Relaxed point defects in ScO6Ti8 (P2/c)

Each is one defect in a periodic cell, named by the atoms that it adds and removes. Nearby atoms may have rearranged, and its site needn't be the most stable one. Unless it was free, the lattice is the bulk crystal's, which may come from another functional.

One interstitial He atom (HeO24Sc4Ti32), relaxed in r2SCAN with the lattice free:
61
Lattice="11.6633 0 5.1396 10.961 5.8906 10.2044 21.922 0 20.4088" pbc="T T T"
O 5.678 0.768 3.841
Ti 6.75 0.776 5.71
Sc 11.51 0.969 6.411
O 9.966 2.203 6.964
Ti 8.68 0.796 7.727
Ti 8.729 3.684 7.667
O 12.57 0.687 8.243
Ti 15.935 2.248 9.639
Ti 13.641 0.785 10.161
Ti 13.589 3.682 10.217
O 12.237 5.298 10.766
O 12.375 2.167 10.914
O 16.991 2.241 11.513
Ti 15.569 0.775 12.178
Ti 15.584 3.713 12.171
Ti 18.045 2.249 13.388
Ti 18.059 5.184 13.383
O 16.639 0.768 14.046
O 16.639 3.719 14.046
O 21.269 3.767 14.621
O 21.412 0.69 14.785
Ti 20.041 2.276 15.342
Ti 19.994 5.17 15.399
Ti 17.709 0.775 15.914
Ti 17.694 3.713 15.921
Sc 22.471 0.939 16.615
He 22.471 3.686 16.615
O 20.903 2.167 17.177
O 21.041 5.298 17.326
Ti 24.947 5.17 17.832
Ti 19.637 0.785 17.931
Ti 24.9 2.276 17.889
Ti 19.689 3.682 17.874
O 23.53 0.69 18.446
O 23.672 3.767 18.61
Sc 22.119 5.013 19.155
Ti 26.897 2.249 19.843
Ti 26.882 5.184 19.848
Ti 24.598 0.796 20.365
Ti 24.549 3.684 20.425
O 23.178 5.269 20.985
O 23.312 2.203 21.127
O 27.951 2.241 21.718
O 27.952 5.192 21.718
Ti 26.528 0.776 22.382
Ti 26.543 3.713 22.376
Ti 29.007 2.248 23.592
Ti 29.023 5.185 23.586
O 27.6 3.72 24.25
O 32.243 3.764 24.84
O 32.371 0.687 24.988
Ti 31.005 2.278 25.544
Ti 30.956 5.169 25.601
Ti 28.657 3.713 26.124
O 32.022 5.269 27.516
Ti 35.907 5.169 28.039
Ti 35.859 2.278 28.096
O 34.621 3.764 28.8
Sc 33.081 5.013 29.345
Ti 37.84 5.185 30.054
O 38.911 5.192 31.922
